Relaxed point defects in MgZnSn2As4 (I-4)

Each is one defect in a periodic cell, named by the atoms that it adds and removes. Nearby atoms may have rearranged, and its site needn't be the most stable one. Unless it was free, the lattice is the bulk crystal's, which may come from another functional.

One As vacancy (As23Mg6Sn12Zn6, charge -3), relaxed in r2SCAN+rVV10:
47
Lattice="2.9711 -8.9134 -5.9239 2.9711 8.9134 -5.9239 8.9134 -2.9711 5.9239" pbc="T T T"
Zn 5.97 -2.924 -8.906
As 4.527 -4.342 -7.5
As 4.566 1.513 -7.453
As 7.441 -1.617 -7.421
Mg 8.837 -3.135 -5.876
Sn 5.964 -0.087 -5.926
Sn 11.859 -0.006 -5.938
Mg 3.022 2.972 -5.948
Sn 5.483 -6.232 -5.839
Mg 3.313 -8.276 -5.413
As 7.278 -4.706 -4.47
As 13.59 -4.359 -4.47
As 7.56 1.413 -4.465
As 4.339 -1.454 -4.385
As 10.319 -1.524 -4.401
As 4.433 4.523 -4.417
Zn 3.032 -6.297 -3.342
Sn 5.688 -8.825 -3.219
Zn 8.81 -5.975 -2.983
Sn 5.912 -3.047 -2.986
Zn 8.952 -0.006 -2.991
Sn 5.991 2.938 -2.978
Sn 11.914 -3.027 -2.942
Zn 3.015 0.028 -2.892
As 4.288 -4.63 -1.663
As 7.409 -7.475 -1.62
As 7.459 -1.413 -1.557
As 10.293 -4.566 -1.532
As 4.385 1.529 -1.499
As 10.402 1.454 -1.547
As 7.533 4.544 -1.536
As 10.482 -10.479 -1.432
As 1.541 -1.195 -1.292
Mg 5.957 -5.942 -0.117
Mg 11.847 -6.015 -0.011
Sn 3.052 -2.956 -0.005
Sn 8.911 -2.942 -0.008
Mg 5.882 0.016 -0.034
Sn 9.003 3.027 -0.002
As 7.335 -4.391 1.492
As 10.487 -1.515 1.524
As 7.355 1.597 1.471
As 10.444 -7.524 1.6
As 4.562 -1.533 1.587
Sn 8.897 0.065 2.947
Sn 8.986 -5.786 3.025
Zn 6.028 -2.916 2.999

One As vacancy (As23Mg6Sn12Zn6, charge +1), relaxed in r2SCAN+rVV10:
47
Lattice="2.9711 -8.9134 -5.9239 2.9711 8.9134 -5.9239 8.9134 -2.9711 5.9239" pbc="T T T"
Zn 5.997 -3.039 -8.794
Zn 5.578 3.266 -8.667
As 7.405 -1.441 -7.549
As 4.559 -4.508 -7.38
As 4.47 1.528 -7.445
Mg 3.029 -2.971 -5.994
Mg 8.862 -2.994 -5.991
Sn 11.815 -0.015 -5.975
Mg 8.916 2.937 -5.95
Mg 3.054 -8.9 -5.864
Sn 5.975 0.017 -5.926
Mg 2.96 2.972 -5.9
Sn 5.981 5.923 -5.896
Sn 5.794 -6.258 -5.763
As 7.4 -4.59 -4.493
As 4.388 -1.427 -4.436
As 10.279 -1.449 -4.437
As 7.505 1.448 -4.374
As 4.402 4.496 -4.376
As 13.509 -4.522 -4.33
Sn 5.924 -8.79 -3.184
Zn 8.919 -5.893 -3.026
Sn 5.954 -2.98 -3.025
Sn 11.858 -2.976 -3.004
Zn 3.016 0.013 -2.979
Zn 8.931 0.006 -2.973
Sn 5.939 2.963 -2.916
Zn 8.957 5.938 -2.907
As 7.469 -7.325 -1.627
As 4.412 -4.544 -1.561
As 10.355 -4.546 -1.558
As 7.517 -1.45 -1.572
As 10.395 -10.463 -1.471
As 1.605 -1.391 -1.498
As 4.419 1.363 -1.488
As 10.371 1.419 -1.534
As 7.506 4.533 -1.509
Sn 8.935 -2.981 -0.02
Mg 6.014 -0.039 -0.035
Sn 8.965 2.982 0.006
As 10.406 -7.408 1.429
As 7.327 -4.38 1.497
As 10.47 -1.552 1.533
As 4.581 -1.538 1.53
As 7.379 1.556 1.508
Sn 8.892 -5.871 2.981
Sn 8.924 0.007 2.955

One As vacancy (As23Mg6Sn12Zn6, charge -1), relaxed in r2SCAN+rVV10:
47
Lattice="2.9711 -8.9134 -5.9239 2.9711 8.9134 -5.9239 8.9134 -2.9711 5.9239" pbc="T T T"
Sn 8.601 0.089 -9.078
Zn 5.987 -2.887 -8.914
Zn 5.627 3.208 -8.621
As 4.549 -4.338 -7.555
As 7.45 -1.631 -7.387
As 4.501 1.466 -7.399
Sn 5.507 -6.239 -5.975
Sn 11.819 -0.065 -5.969
Mg 8.836 -3.163 -5.855
Sn 6.006 -0.089 -5.903
Mg 2.995 2.969 -5.89
Mg 3.406 -8.545 -5.711
As 7.263 -4.754 -4.508
As 13.603 -4.344 -4.481
As 4.349 -1.457 -4.416
As 10.28 -1.501 -4.401
As 7.524 1.434 -4.405
As 4.43 4.534 -4.401
Zn 8.823 -5.98 -3.028
Sn 5.94 -3.037 -3.048
Sn 11.888 -3.016 -3
Zn 3.013 0.015 -2.963
Zn 8.916 -0.01 -2.966
Sn 5.961 2.968 -2.947
As 7.436 -7.474 -1.635
As 10.297 -4.568 -1.581
As 7.453 -1.446 -1.56
As 4.439 -4.556 -1.513
As 10.402 1.415 -1.542
As 4.39 1.452 -1.523
As 7.533 4.552 -1.529
As 10.487 -10.474 -1.44
As 1.616 -1.364 -1.433
Mg 11.908 -5.961 -0.097
Mg 6.031 -6.016 -0.038
Sn 8.93 -2.963 -0.024
Mg 5.913 -0.003 -0.03
Sn 9.026 3.038 -0.02
Sn 3.082 -2.95 0.06
As 7.38 1.599 1.432
As 10.45 -7.476 1.46
As 7.364 -4.394 1.52
As 10.458 -1.527 1.538
As 4.551 -1.473 1.625
Sn 8.887 0.079 2.932
Sn 8.962 -5.872 2.995
Zn 6.022 -2.92 3.007

One Mg vacancy (As24Mg5Sn12Zn6, charge -2), relaxed in r2SCAN+rVV10:
47
Lattice="2.9711 -8.9134 -5.9239 2.9711 8.9134 -5.9239 8.9134 -2.9711 5.9239" pbc="T T T"
Zn 5.887 -2.863 -9.009
As 4.523 -4.356 -7.514
As 7.358 -1.557 -7.464
As 4.508 1.558 -7.467
Sn 5.85 -5.972 -5.918
Mg 8.91 -2.98 -5.946
Sn 5.914 -0.008 -5.918
Mg 2.974 2.967 -5.921
As 4.213 -7.599 -4.652
As 13.618 -4.281 -4.635
As 7.467 -4.526 -4.427
As 10.329 -1.451 -4.395
As 4.34 -1.434 -4.36
As 7.494 1.429 -4.396
As 4.399 4.524 -4.4
Zn 3.033 -6.06 -3.089
Sn 5.878 -8.864 -3.035
Zn 8.895 -5.95 -2.971
Sn 5.933 -2.988 -2.964
Sn 11.946 -3.028 -3.029
Zn 8.93 -0.005 -2.96
Sn 5.941 2.979 -2.946
Zn 2.859 -0.071 -2.846
As 4.385 -4.572 -1.56
As 7.475 -7.382 -1.533
As 10.351 -4.533 -1.541
As 7.477 -1.417 -1.514
As 4.376 1.419 -1.518
As 10.357 1.424 -1.526
As 7.523 4.52 -1.514
As 10.558 -10.597 -1.295
As 1.356 -1.292 -1.269
Sn 8.944 -8.968 -0.033
Mg 11.887 -5.97 -0.013
Mg 5.96 -5.935 0.005
Sn 8.929 -2.978 0.014
Sn 2.975 -2.941 -0.025
Mg 5.924 0.011 0.018
Sn 8.998 3.014 0.05
As 10.466 -7.496 1.527
As 7.378 1.554 1.522
As 7.372 -4.407 1.562
As 4.551 -1.55 1.577
As 10.479 -1.539 1.553
Sn 8.993 -5.903 3.022
Sn 8.859 -0.041 3.011
Zn 6.06 -2.896 3.069

One Zn vacancy (As24Mg6Sn12Zn5, charge -2), loosely relaxed in r2SCAN+rVV10:
47
Lattice="2.9711 -8.9134 -5.9239 2.9711 8.9134 -5.9239 8.9134 -2.9711 5.9239" pbc="T T T"
Zn 5.943 -2.984 -8.889
As 4.726 1.633 -7.655
As 4.517 -4.382 -7.408
As 7.381 -1.576 -7.438
Mg 3.091 2.903 -6.051
Sn 5.883 0.008 -5.967
Sn 5.919 -6.013 -5.88
Mg 8.929 -2.974 -5.926
Mg 3.035 -8.787 -5.791
As 7.504 -4.505 -4.416
As 13.445 -4.491 -4.388
As 4.389 -1.464 -4.394
As 10.352 -1.453 -4.4
As 7.507 1.431 -4.449
As 4.384 4.505 -4.435
As 4.313 -7.173 -4.166
Sn 5.895 -8.896 -3.002
Zn 8.891 -5.941 -2.958
Zn 2.953 -0.035 -2.968
Zn 8.935 0.011 -2.997
Sn 5.951 2.965 -2.995
Sn 5.912 -3.03 -2.925
Sn 11.924 -2.944 -2.889
As 4.182 -4.622 -1.756
As 7.495 -1.42 -1.55
As 10.36 -10.446 -1.482
As 7.455 -7.364 -1.521
As 10.363 -4.567 -1.492
As 1.492 -1.368 -1.471
As 4.411 1.403 -1.546
As 10.368 1.418 -1.53
As 7.498 4.521 -1.532
Mg 5.823 -5.867 -0.137
Sn 3.019 -2.997 -0.063
Sn 8.915 -2.977 -0.006
Mg 5.955 -0.01 -0.014
Sn 8.938 2.966 0.005
Sn 8.943 -8.831 0.055
Mg 11.811 -6.054 0.119
As 7.307 -4.4 1.485
As 4.524 -1.533 1.522
As 10.507 -1.523 1.484
As 7.365 1.534 1.532
As 10.525 -7.63 1.761
Sn 8.927 -5.924 2.92
Zn 5.968 -2.94 2.973
Sn 8.945 -0.002 2.968

One Sn vacancy (As24Mg6Sn11Zn6, charge -4), relaxed in r2SCAN+rVV10:
47
Lattice="2.9711 -8.9134 -5.9239 2.9711 8.9134 -5.9239 8.9134 -2.9711 5.9239" pbc="T T T"
Zn 6.027 -3.113 -9.021
Sn 8.903 -0.023 -8.878
Zn 5.92 2.976 -8.788
As 7.366 -1.616 -7.47
As 4.504 -4.386 -7.447
As 4.528 1.54 -7.317
Mg 9.039 -3.114 -6.116
Sn 5.972 -6.089 -6.034
Mg 14.841 -2.965 -5.907
Sn 11.858 -0.001 -5.919
Sn 6.137 0.028 -5.816
Sn 5.809 5.924 -5.823
Mg 8.773 2.854 -5.746
Mg 3.112 3.11 -5.739
As 7.472 -4.518 -4.492
As 4.351 -7.353 -4.352
As 13.457 -4.549 -4.381
As 10.318 -1.502 -4.414
As 4.407 -1.439 -4.424
As 7.273 1.557 -4.1
As 4.701 4.354 -4.134
Zn 8.909 0.083 -3.07
Zn 8.894 -5.947 -3.044
Sn 5.933 -3.014 -2.97
Sn 11.953 -2.964 -2.939
Zn 3.104 0.064 -2.882
Sn 11.851 2.99 -2.9
Zn 8.762 5.914 -2.872
As 4.557 1.696 -1.806
As 7.316 4.244 -1.833
As 7.482 -1.404 -1.558
As 10.323 -10.46 -1.542
As 7.442 -7.303 -1.496
As 10.33 -4.53 -1.548
As 1.56 -1.358 -1.542
As 4.391 -4.511 -1.436
As 10.379 1.37 -1.449
Mg 5.813 0.122 -0.198
Sn 8.856 3.099 -0.12
Mg 11.878 -5.946 -0.005
Sn 8.882 -2.968 0
As 7.347 1.538 1.43
As 4.55 -1.476 1.462
As 10.485 -1.54 1.518
As 10.45 -7.471 1.558
As 7.318 -4.396 1.553
Sn 8.903 0.025 2.923

One Sn vacancy (As24Mg6Sn11Zn6, charge -3, atomic moments summing to 0.6 μB), relaxed in r2SCAN+rVV10:
47
Lattice="2.9711 -8.9134 -5.9239 2.9711 8.9134 -5.9239 8.9134 -2.9711 5.9239" pbc="T T T"
Mg 5.942 0.009 -11.828
Zn 5.999 -3.067 -8.924
Sn 8.909 -0.019 -8.877
Zn 5.926 2.982 -8.798
As 4.5 -4.398 -7.434
As 7.385 -1.593 -7.434
As 4.524 1.535 -7.353
Mg 9.044 -3.132 -6.115
Sn 5.973 -6.089 -6.018
Sn 11.865 -0.002 -5.917
Sn 6.097 0.045 -5.819
Mg 8.819 2.885 -5.782
Mg 3.056 3.035 -5.787
Sn 5.869 5.901 -5.824
As 7.478 -4.521 -4.493
As 13.472 -4.545 -4.381
As 10.304 -1.497 -4.425
As 4.4 -1.428 -4.414
As 4.358 -7.355 -4.349
As 4.586 4.358 -4.188
As 7.315 1.587 -4.14
Zn 8.893 -5.948 -3.043
Sn 5.946 -3.004 -2.987
Zn 8.902 0.058 -3.029
Sn 11.932 -2.97 -2.943
Zn 3.092 0.05 -2.853
Sn 11.865 2.987 -2.909
Zn 8.781 5.921 -2.87
As 4.541 1.724 -1.83
As 7.346 4.236 -1.841
As 7.475 -1.402 -1.551
As 10.329 -10.467 -1.536
As 7.459 -7.315 -1.503
As 4.413 -4.518 -1.46
As 10.326 -4.535 -1.55
As 1.566 -1.39 -1.51
As 10.355 1.392 -1.463
Mg 5.81 0.139 -0.208
Sn 8.855 3.099 -0.095
Mg 11.878 -5.935 -0.001
Sn 8.885 -2.973 -0.001
As 7.344 1.536 1.431
As 10.468 -1.563 1.539
As 4.561 -1.471 1.465
As 10.46 -7.472 1.554
As 7.329 -4.387 1.56
Sn 8.894 0.021 2.928

One interstitial As atom (As25Mg6Sn12Zn6, charge +1), relaxed in r2SCAN+rVV10:
49
Lattice="2.9711 -8.9134 -5.9239 2.9711 8.9134 -5.9239 8.9134 -2.9711 5.9239" pbc="T T T"
Zn 5.905 2.969 -8.869
Zn 6.928 -2.919 -8.844
As 7.611 -1.302 -7.317
As 4.421 1.718 -7.329
As 3.885 -4.561 -7.231
Sn 5.823 -5.884 -5.973
Mg 8.968 -2.946 -5.895
Sn 11.841 -0.014 -5.877
Sn 5.878 0.084 -5.933
Mg 2.995 8.767 -5.821
As 4.747 4.486 -4.626
As 7.486 -4.498 -4.51
As 4.348 -7.375 -4.397
As 4.367 -1.379 -4.415
As 7.558 1.373 -4.422
As 13.197 -4.523 -4.298
As 10.281 -1.403 -4.328
As 1.839 5.118 -3.414
Sn 5.988 -2.935 -3.074
Sn 6.063 -8.787 -3.024
Zn 8.878 -5.886 -3
Zn 2.866 -0.005 -3.001
Sn 5.989 2.885 -3.04
Zn 8.813 5.866 -2.983
Zn 8.898 0.002 -2.897
Sn 11.821 2.953 -2.921
Sn 11.799 -2.842 -2.807
As 4.524 -4.543 -1.673
As 4.249 1.507 -1.641
As 7.344 4.517 -1.589
As 7.555 -7.296 -1.505
As 10.199 -4.43 -1.521
As 1.541 -1.443 -1.524
As 7.377 -1.349 -1.534
As 10.263 1.457 -1.463
As 10.152 -10.717 -1.353
Sn 3.218 -2.913 -0.177
Mg 5.806 0.124 -0.113
Mg 5.936 -5.94 -0.021
Sn 8.763 -2.91 0.016
Sn 8.721 2.982 -0.021
Mg 11.628 -5.736 0.14
Mg 11.728 0.175 0.203
As 7.302 -4.424 1.55
As 4.615 -1.48 1.495
As 7.21 1.512 1.533
As 10.416 -7.484 1.575
As 10.338 -1.532 1.563
Sn 8.558 -0.251 2.997

One interstitial As atom (As25Mg6Sn12Zn6, charge +3), loosely relaxed in r2SCAN+rVV10:
49
Lattice="2.9711 -8.9134 -5.9239 2.9711 8.9134 -5.9239 8.9134 -2.9711 5.9239" pbc="T T T"
Zn 6.196 -2.616 -8.835
As 4.673 1.494 -7.553
As 4.452 -4.497 -7.528
As 7.576 -1.452 -7.334
Mg 3.147 2.831 -6.098
Sn 5.978 -5.991 -5.945
Sn 6.032 0.039 -5.889
Sn 11.798 0.029 -5.901
Mg 8.984 -3.001 -5.835
As 4.404 -1.402 -4.473
As 4.367 -7.371 -4.448
As 7.454 -4.492 -4.419
As 13.414 -4.547 -4.417
As 7.584 1.501 -4.394
As 4.462 4.527 -4.376
As 10.321 -1.407 -4.33
Zn 2.997 -5.883 -3.065
Zn 8.856 5.872 -3.06
Sn 5.992 -8.833 -3.014
Zn 8.882 -5.887 -2.988
Sn 5.913 -2.94 -2.986
Zn 3.046 0.026 -3.035
Sn 11.892 -2.953 -2.947
Zn 8.925 0.032 -2.912
Sn 5.977 2.877 -2.893
As 1.501 -1.329 -1.669
As 4.362 -4.513 -1.566
As 10.313 -4.474 -1.561
As 7.435 -1.357 -1.555
As 7.495 -7.299 -1.546
As 4.414 1.354 -1.516
As 10.434 1.422 -1.517
As 7.454 4.55 -1.549
As 10.117 -10.637 -1.406
Sn 2.953 -2.841 -0.174
Mg 11.873 -5.845 -0.087
Sn 8.903 -2.88 -0.069
Sn 8.858 2.944 -0.074
Mg 5.953 -5.858 -0.049
Mg 0.016 -0.034 -0.021
Mg 5.925 -0.037 0.04
As 10.513 -7.473 1.415
As 7.4 -4.353 1.476
As 4.466 -1.581 1.508
As 7.309 1.554 1.542
As 10.427 -1.434 1.608
As 10.854 1.392 1.77
Sn 8.948 -5.94 2.852
Sn 8.601 -0.162 3.091

One interstitial As atom (As25Mg6Sn12Zn6, charge -1), loosely relaxed in r2SCAN+rVV10:
49
Lattice="2.9711 -8.9134 -5.9239 2.9711 8.9134 -5.9239 8.9134 -2.9711 5.9239" pbc="T T T"
Mg 5.987 -0.092 -11.75
Zn 5.943 -3.056 -8.904
Sn 8.925 -0.027 -8.893
Zn 5.898 2.948 -8.854
As 7.299 -1.529 -7.467
As 4.607 -4.499 -7.398
As 4.365 1.676 -7.383
Mg 8.871 -2.949 -5.967
Sn 5.877 0.074 -5.963
Sn 6.051 -6.044 -5.899
Sn 11.916 -0.052 -5.894
As 9.865 -6.791 -4.803
As 4.469 -1.578 -4.502
As 4.362 4.487 -4.466
As 4.4 -7.379 -4.366
As 7.616 -4.598 -4.404
As 13.421 -4.554 -4.351
As 10.303 -1.444 -4.397
As 7.488 1.458 -4.442
Sn 6.028 -3.06 -3.08
Sn 11.89 -2.959 -2.954
Zn 8.891 0.024 -2.996
Sn 5.91 2.978 -3.006
Zn 3.187 -0.344 -2.911
Zn 8.96 -5.915 -2.767
As 7.406 4.76 -1.771
As 4.435 -4.547 -1.582
As 7.483 -1.471 -1.624
As 4.421 1.33 -1.613
As 10.245 1.57 -1.59
As 7.505 -7.412 -1.487
As 10.392 -4.491 -1.466
As 1.558 -1.463 -1.509
As 10.33 -10.636 -1.413
Sn 8.801 3.274 -0.152
Mg 11.9 -6.033 -0.078
Mg 6.038 0.013 -0.09
Mg 5.966 -5.92 -0.024
Sn 3.007 -3.016 -0.022
Sn 9.004 -2.843 0.021
Mg 11.535 0.115 0.106
As 8.561 0.3 0.954
As 7.409 -4.331 1.425
As 4.543 -1.449 1.412
As 10.491 -7.484 1.515
As 10.823 -1.838 1.633
Zn 5.994 -2.865 2.782
Sn 8.902 -5.904 2.886
Sn 9.243 -0.44 3.219

One interstitial As atom (As25Mg6Sn12Zn6, charge -3), loosely relaxed in r2SCAN+rVV10:
49
Lattice="2.9711 -8.9134 -5.9239 2.9711 8.9134 -5.9239 8.9134 -2.9711 5.9239" pbc="T T T"
Sn 8.925 -0.04 -8.875
Zn 5.988 -2.967 -8.826
As 4.766 -4.594 -7.49
As 4.593 1.543 -7.535
As 7.454 -1.626 -7.367
Mg 9.035 -3.202 -5.951
Mg 3.253 -3.099 -6.011
Mg 3.039 2.951 -5.998
Sn 6.158 -6.007 -5.897
Sn 11.811 -0.197 -5.86
Sn 5.954 -0.011 -5.93
As 9.543 -6.474 -4.924
As 4.462 -7.403 -4.443
As 13.518 -4.535 -4.395
As 4.26 -1.321 -4.404
As 7.513 1.445 -4.419
As 4.407 4.517 -4.401
As 7.604 -4.557 -4.274
As 10.229 -1.548 -4.316
Zn 3.013 -5.945 -3.065
Sn 5.899 -2.926 -3.112
Sn 11.912 -3.035 -2.973
Zn 8.876 -0.005 -2.919
Zn 2.917 0.098 -2.909
Sn 5.962 2.956 -2.932
Zn 9.013 -6.097 -2.634
Sn 11.118 -8.037 -2.331
As 7.666 4.521 -1.669
As 10.32 -10.493 -1.558
As 4.394 -4.491 -1.597
As 7.447 -1.478 -1.554
As 1.513 -1.438 -1.576
As 10.435 1.426 -1.632
As 4.524 1.256 -1.508
As 7.406 -7.437 -1.378
As 10.492 -4.599 -1.45
Sn 9.068 -2.942 -0.088
Mg 5.894 -5.864 -0.005
Sn 2.98 -2.965 -0.035
Mg 6.243 0.04 0.14
Sn 8.968 2.869 0.056
As 8.792 0.301 1.164
As 10.511 -7.534 1.366
As 7.45 -4.35 1.405
As 4.561 -1.473 1.44
As 10.551 -1.514 1.454
Sn 8.969 -5.975 2.8
Zn 5.989 -2.933 2.816
Mg 8.909 -2.957 5.873

One interstitial As atom (As25Mg6Sn12Zn6, charge +2, atomic moments summing to 0.6 μB), relaxed in r2SCAN+rVV10:
49
Lattice="2.9711 -8.9134 -5.9239 2.9711 8.9134 -5.9239 8.9134 -2.9711 5.9239" pbc="T T T"
Zn 6.892 -2.821 -8.88
Zn 5.907 2.997 -8.886
As 4.455 1.684 -7.377
As 4.06 -4.525 -7.306
As 7.587 -1.294 -7.288
Sn 5.887 -5.923 -5.951
Sn 11.828 0.009 -5.875
Sn 5.864 0.093 -5.894
Mg 3.003 8.816 -5.856
Mg 8.935 -2.944 -5.841
As 4.642 4.427 -4.565
As 4.345 -7.356 -4.398
As 7.454 -4.49 -4.447
As 4.35 -1.391 -4.408
As 7.546 1.401 -4.406
As 13.242 -4.515 -4.335
As 10.295 -1.401 -4.323
As 1.821 5.038 -3.619
Sn 6.047 -8.768 -3.006
Zn 8.882 -5.888 -2.996
Sn 5.935 -2.936 -3.015
Zn 2.884 0.003 -3.005
Sn 5.991 2.872 -2.958
Sn 11.837 2.967 -2.965
Zn 8.817 5.886 -2.97
Zn 8.889 -0.003 -2.901
Sn 11.799 -2.87 -2.808
As 4.447 -4.536 -1.602
As 4.289 1.444 -1.594
As 7.54 -7.279 -1.497
As 10.208 -4.451 -1.518
As 1.518 -1.42 -1.546
As 7.388 -1.359 -1.527
As 10.289 1.458 -1.503
As 7.343 4.554 -1.549
As 10.152 -10.67 -1.357
Sn 3.115 -2.885 -0.129
Mg 5.839 0.072 -0.057
Sn 8.737 2.968 -0.059
Mg 5.925 -5.923 -0.009
Sn 8.77 -2.925 0.013
Mg 11.686 -5.766 0.078
Mg 11.729 0.067 0.096
As 10.44 -7.476 1.539
As 4.563 -1.495 1.525
As 7.239 1.528 1.542
As 7.292 -4.408 1.553
As 10.342 -1.542 1.562
Sn 8.59 -0.234 3.002

One interstitial As atom (As25Mg6Sn12Zn6, charge -2, atomic moments summing to 0.6 μB), loosely relaxed in r2SCAN+rVV10:
49
Lattice="2.9711 -8.9134 -5.9239 2.9711 8.9134 -5.9239 8.9134 -2.9711 5.9239" pbc="T T T"
Zn 5.982 -2.982 -8.889
Sn 8.908 -0.043 -8.861
As 4.603 1.517 -7.567
As 4.694 -4.412 -7.367
As 7.428 -1.651 -7.384
Mg 3.065 2.95 -6.06
Sn 6.087 -6.01 -5.887
Mg 9.014 -3.203 -5.938
Mg 3.175 -2.989 -5.897
Sn 5.953 -0.016 -5.94
Sn 11.795 -0.156 -5.838
As 9.636 -6.603 -4.866
As 4.426 -7.398 -4.415
As 13.506 -4.541 -4.436
As 7.516 1.441 -4.43
As 4.398 4.495 -4.427
As 7.596 -4.607 -4.258
As 10.237 -1.557 -4.326
As 4.294 -1.279 -4.348
Sn 5.91 -2.943 -3.116
Zn 3.004 -5.914 -3.044
Sn 11.912 -3.054 -2.989
Zn 8.882 -0.008 -2.95
Sn 5.968 2.964 -2.96
Zn 2.936 0.11 -2.837
Zn 8.957 -6.095 -2.614
Sn 11.206 -8.086 -2.48
As 10.458 1.42 -1.683
As 10.305 -10.42 -1.553
As 4.389 -4.476 -1.583
As 7.472 -1.493 -1.585
As 1.502 -1.418 -1.555
As 7.651 4.499 -1.639
As 10.469 -4.612 -1.478
As 4.532 1.316 -1.475
As 7.378 -7.432 -1.357
Sn 9.057 -2.967 -0.096
Mg 5.887 -5.837 0.017
Sn 2.969 -2.951 -0.027
Sn 9.013 2.826 0.01
Mg 6.248 -0.034 0.121
As 8.919 0.18 1.098
As 10.496 -7.513 1.389
As 7.432 -4.315 1.431
As 10.669 -1.605 1.379
As 4.545 -1.476 1.462
Sn 8.967 -5.932 2.796
Zn 5.966 -2.913 2.858
Mg 8.895 -2.924 5.868

One interstitial Mg atom (As24Mg7Sn12Zn6, charge +2), relaxed in r2SCAN+rVV10:
49
Lattice="2.9711 -8.9134 -5.9239 2.9711 8.9134 -5.9239 8.9134 -2.9711 5.9239" pbc="T T T"
Zn 5.997 -2.976 -8.887
As 7.362 -1.54 -7.45
As 4.521 -4.45 -7.414
As 4.54 1.61 -7.42
Mg 8.9 -2.966 -5.956
Sn 5.942 0.006 -5.917
Sn 5.997 -5.99 -5.834
Mg 2.984 -2.956 -5.792
As 10.279 -1.38 -4.458
As 4.369 -7.374 -4.366
As 7.522 -4.473 -4.392
As 13.39 -4.477 -4.421
As 4.422 -1.414 -4.357
As 7.487 1.449 -4.407
As 4.369 4.523 -4.422
Sn 5.951 -8.92 -2.967
Zn 8.868 -5.935 -2.963
Sn 11.859 -2.785 -2.972
Zn 8.891 0.021 -2.999
Sn 5.911 2.974 -2.999
Zn 2.995 -5.916 -2.943
Mg 11.89 -5.948 -2.93
Sn 5.956 -2.968 -2.93
Zn 2.987 -0.036 -2.922
As 10.365 1.385 -1.583
As 7.437 4.55 -1.579
As 10.3 -10.537 -1.5
As 7.486 -7.353 -1.533
As 4.414 -4.522 -1.512
As 10.35 -4.459 -1.51
As 1.544 -1.425 -1.511
As 7.514 -1.397 -1.525
As 4.396 1.429 -1.526
Sn 8.909 2.971 -0.173
Sn 8.923 -8.889 -0.017
Mg 5.938 -5.954 -0.016
Sn 2.984 -2.968 0.004
Mg 0.047 0.013 -0.012
Mg 5.914 -0.02 -0.036
Mg 11.869 0.023 -0.003
Sn 8.857 -2.942 0.066
As 10.475 -7.502 1.54
As 7.344 -4.438 1.531
As 10.541 -1.594 1.512
As 4.536 -1.53 1.521
As 7.41 1.497 1.507
Zn 5.927 -2.987 2.92
Sn 8.939 -5.941 2.952
Sn 8.944 -0.182 2.982

One interstitial Mg atom (As24Mg7Sn12Zn6, charge +1, atomic moments summing to 0.6 μB), relaxed in r2SCAN+rVV10:
49
Lattice="2.9711 -8.9134 -5.9239 2.9711 8.9134 -5.9239 8.9134 -2.9711 5.9239" pbc="T T T"
Mg 6.013 -0.024 -11.793
Zn 5.996 -2.996 -8.86
As 4.54 -4.488 -7.416
As 7.358 -1.525 -7.448
As 4.526 1.626 -7.436
Mg 8.905 -2.954 -5.957
Sn 5.923 0.021 -5.925
Sn 6.011 -5.985 -5.836
Mg 3.034 -2.979 -5.804
As 7.546 -4.478 -4.388
As 13.372 -4.499 -4.408
As 4.428 -1.411 -4.35
As 10.258 -1.367 -4.424
As 7.474 1.454 -4.408
As 4.347 4.529 -4.447
As 4.391 -7.364 -4.345
Zn 8.886 -5.935 -2.995
Sn 11.859 -2.807 -2.977
Zn 8.865 0.035 -2.968
Sn 5.876 2.975 -3.015
Sn 5.97 -8.901 -2.94
Mg 11.902 -6.027 -2.943
Zn 2.995 -5.902 -2.942
Sn 5.971 -2.974 -2.943
Zn 2.987 -0.055 -2.924
As 7.391 4.626 -1.683
As 10.316 1.436 -1.558
As 7.527 -7.345 -1.511
As 4.429 -4.525 -1.501
As 10.383 -4.497 -1.52
As 1.55 -1.431 -1.502
As 7.523 -1.42 -1.501
As 4.384 1.415 -1.54
As 10.275 -10.643 -1.392
Sn 8.822 3.068 -0.209
Sn 8.934 -8.926 0.005
Mg 5.958 -5.955 -0.002
Sn 2.999 -2.967 0.012
Mg 5.939 0.015 -0.049
Mg 11.83 0.023 -0.02
Sn 8.916 -2.965 0.058
As 7.372 1.591 1.441
As 10.476 -7.489 1.541
As 7.363 -4.419 1.53
As 10.59 -1.636 1.507
As 4.541 -1.483 1.501
Zn 5.941 -2.939 2.892
Sn 8.929 -5.942 2.964
Sn 8.871 -0.252 2.964

One interstitial Zn atom (As24Mg6Sn12Zn7, charge +2), relaxed in r2SCAN+rVV10:
49
Lattice="2.9711 -8.9134 -5.9239 2.9711 8.9134 -5.9239 8.9134 -2.9711 5.9239" pbc="T T T"
Zn 5.963 -2.972 -8.943
Sn 8.72 -0.051 -8.93
Zn 5.926 2.951 -8.915
As 4.531 1.542 -7.469
As 4.608 -4.341 -7.402
As 7.329 -1.617 -7.42
Mg 3.008 2.97 -5.958
Sn 6.006 -5.961 -5.925
Mg 3.011 -2.979 -5.907
Mg 8.927 -2.999 -5.937
Sn 5.935 -0.008 -5.926
Sn 11.887 -0.044 -5.783
As 4.327 -7.357 -4.485
As 7.549 1.418 -4.458
As 7.533 -4.523 -4.392
As 13.426 -4.536 -4.416
As 10.301 -1.497 -4.358
As 4.408 -1.441 -4.388
As 4.41 4.504 -4.42
Zn 8.932 -8.999 -3.061
Zn 8.977 -5.853 -2.959
Sn 5.977 -2.967 -2.979
Zn 3.017 -0.018 -2.97
Zn 8.9 -0.003 -2.989
Sn 5.981 2.946 -3.025
Zn 8.867 5.861 -3.031
Sn 11.896 -3.004 -2.943
As 10.35 -10.419 -1.569
As 7.528 -7.494 -1.613
As 4.453 -4.583 -1.598
As 1.561 -1.42 -1.563
As 4.439 1.412 -1.554
As 10.367 1.376 -1.57
As 10.381 -4.537 -1.467
As 7.51 -1.418 -1.528
As 7.471 4.515 -1.549
Mg 5.991 -5.958 -0.06
Sn 2.955 -3.073 -0.125
Mg 5.972 0.01 -0.062
Sn 8.963 2.973 -0.097
Sn 8.945 -2.947 0.002
Mg 11.878 5.864 -0.04
As 10.488 -7.456 1.535
As 7.367 -4.402 1.476
As 4.43 -1.551 1.489
As 10.548 -1.554 1.51
As 7.45 1.552 1.574
Sn 8.905 -5.932 2.939
Sn 9.116 0.032 2.977
